Relaxed crystal structures

HoNi4P2 (P42/mnm), relaxed in r2SCAN:
{"group": "P4_2/mnm", "cell": {"a": 7.04, "c": 3.56}, "sites": [["Ho", "2a", 0, 0, 0], ["Ni", "8i", 0.1641, 0.5838, 0], ["P", "4f", 0.2794, 0.2794, 0]]}

HoNi4As2 (P42/mnm), relaxed in r2SCAN:
{"group": "P4_2/mnm", "cell": {"a": 7.183, "c": 3.727}, "sites": [["Ho", "2a", 0, 0, 0], ["Ni", "8i", 0.1542, 0.5877, 0], ["As", "4f", 0.2818, 0.2818, 0]]}

Ni4CdAs2 (P42/mnm), relaxed in r2SCAN:
{"group": "P4_2/mnm", "cell": {"a": 7.282, "c": 3.636}, "sites": [["Cd", "2a", 0, 0, 0], ["Ni", "8i", 0.168, 0.5712, 0], ["As", "4f", 0.266, 0.266, 0]]}

MnNi4As2 (P-421m), relaxed in r2SCAN:
{"group": "P-42_1m", "cell": {"a": 6.998, "c": 3.712}, "sites": [["Mn", "2c", 0, 0.5, 0.2085], ["Ni", "8f", 0.0813, 0.1617, 0.7495], ["As", "4e", 0.23, 0.73, 0.75]]}

HoNi4Sb2 (P42/mnm), relaxed in r2SCAN:
{"group": "P4_2/mnm", "cell": {"a": 7.447, "c": 4.022}, "sites": [["Ho", "2a", 0, 0, 0], ["Ni", "8i", 0.1366, 0.5942, 0], ["Sb", "4f", 0.2834, 0.2834, 0]]}
